Relaxed structures from a DFT study of a vacancy of Hf next to interstitial H in HfO2 (Pca21)

They can include metastable forms and reference structures, such as a clean host or a free molecule. Learned potentials proposed many of the starting structures, and made any amorphous part.

A periodic cell (HHf47O96, charge -3), relaxed in r2SCAN:
144
Lattice="-5.2462 -10.0603 5.0588 -5.2462 5.0301 -10.1176 5.2462 -5.0301 -10.1176" pbc="T T T"
Hf -0.187 -1.201 -17.676
O -1.381 -4.803 -16.428
O -1.418 0.214 -16.431
O -3.307 -2.867 -15.861
O -0.69 -2.107 -15.781
Hf -2.428 -6.192 -15.184
Hf 0.184 -3.837 -15.183
Hf -2.469 -1.157 -15.159
O -3.88 -0.165 -13.964
O -3.831 -5.223 -13.906
O -1.211 -4.827 -13.909
O -1.224 0.184 -13.906
O -4.555 -7.905 -13.35
O -1.94 -7.187 -13.344
O -4.556 -2.862 -13.33
O 0.683 -2.879 -13.3
O -1.944 -2.153 -13.324
Hf -2.804 -8.901 -12.653
Hf -0.173 -6.196 -12.654
Hf -5.412 -6.199 -12.649
Hf 2.447 -3.859 -12.643
Hf -2.808 -3.839 -12.625
Hf -0.187 -1.162 -12.638
Hf -2.855 1.169 -12.574
O -3.85 -0.382 -11.492
O -4.03 -10.262 -11.365
O -1.434 -9.868 -11.379
O -4.036 -5.239 -11.377
O 1.201 -5.22 -11.375
O 3.822 -4.866 -11.384
O -1.409 -4.842 -11.389
O -1.337 0.249 -11.375
O -3.263 2.245 -10.934
O -3.326 -7.903 -10.82
O -5.935 -7.202 -10.834
O -0.704 -7.192 -10.831
O -3.285 -2.935 -10.75
O 1.94 -2.877 -10.801
O -5.934 -2.184 -10.817
O -0.7 -2.149 -10.825
H -5.544 2.102 -10.477
Hf -2.459 -11.243 -10.101
Hf -5.093 -8.902 -10.106
Hf 0.15 -8.894 -10.125
Hf -2.462 -6.2 -10.126
Hf 2.768 -6.205 -10.094
Hf -5.074 -3.85 -10.093
Hf 0.151 -3.838 -10.124
Hf -2.5 -1.12 -10.124
O 1.384 -5.222 -8.863
O -6.462 -4.852 -8.851
O -1.222 -4.846 -8.87
O 4 -4.81 -8.863
O -1.205 0.185 -8.865
O -3.849 -10.263 -8.842
O -1.238 -9.86 -8.849
O -3.844 -5.251 -8.844
O -3.788 -0.297 -8.768
O -6.6 0.168 -8.824
O -4.541 -7.91 -8.286
O 0.701 -7.9 -8.312
O -7.141 -7.218 -8.33
O -1.925 -7.204 -8.307
O 3.284 -7.153 -8.256
O -4.566 -2.884 -8.267
O 0.704 -2.861 -8.305
O -7.151 -2.204 -8.307
O -1.894 -2.195 -8.269
O -1.927 -12.206 -8.249
O -4.555 2.146 -7.907
Hf -5.414 -1.075 -7.672
Hf -0.163 -11.227 -7.587
Hf -2.791 -8.895 -7.585
Hf 2.481 -8.919 -7.634
Hf -5.425 -6.215 -7.58
Hf -0.172 -6.208 -7.608
Hf 2.454 -3.861 -7.605
Hf -8.031 -3.848 -7.584
Hf -2.812 -3.845 -7.594
Hf -0.184 -1.165 -7.59
Hf -2.86 1.147 -7.607
O 1.218 -5.226 -6.357
O -1.402 -4.84 -6.351
O -3.999 -10.271 -6.318
O 1.24 -10.253 -6.327
O -1.384 -9.859 -6.319
O -9.3 -5.185 -6.334
O -4.03 -5.22 -6.322
O -6.664 -4.844 -6.325
O -4.03 -0.22 -6.28
O -1.403 0.198 -6.327
O -0.69 -12.226 -5.756
O -3.305 -7.901 -5.774
O -0.687 -7.193 -5.79
O -8.565 -2.857 -5.752
O 1.924 -2.86 -5.797
O -5.947 -2.155 -5.767
O -0.699 -2.149 -5.758
O -5.891 -7.162 -5.732
O -3.305 -2.881 -5.741
O -3.252 2.103 -5.607
Hf 0.161 -13.93 -5.056
Hf -2.441 -11.226 -5.056
Hf -5.069 -8.89 -5.058
Hf -7.723 -6.243 -5.065
Hf -2.443 -6.197 -5.061
Hf 0.169 -3.865 -5.088
Hf -5.089 -3.845 -5.069
Hf -2.456 -1.163 -5.058
Hf 0.195 -8.865 -5.045
O -3.823 -10.244 -3.791
O -1.201 -9.875 -3.797
O -9.11 -5.246 -3.791
O -3.849 -5.24 -3.798
O -6.468 -4.812 -3.782
O -1.228 -4.813 -3.837
O -3.841 -0.2 -3.772
O -1.209 0.202 -3.794
O -1.912 -7.219 -3.288
O 0.691 -2.845 -3.286
O -1.924 -12.216 -3.233
O -4.553 -7.9 -3.219
O -7.181 -7.204 -3.243
O -4.567 -2.862 -3.244
O -1.927 -2.151 -3.216
Hf -2.783 -8.868 -2.519
Hf -5.436 -6.201 -2.539
Hf -0.16 -6.136 -2.47
Hf -2.793 -3.874 -2.539
Hf -0.147 -1.171 -2.548
O -1.529 -4.964 -1.381
O -4.031 -10.256 -1.263
O -1.408 -9.878 -1.264
O -4.091 -5.197 -1.274
O -3.322 -7.889 -0.712
O -5.938 -7.178 -0.694
O -3.316 -2.871 -0.698
O -0.678 -2.097 -0.674
Hf -2.444 -11.25 0.007
Hf -5.068 -8.881 -0.015
Hf -2.428 -6.151 0.006
O -3.832 -10.253 1.262
O -3.907 -5.249 1.25
O -4.558 -7.903 1.83
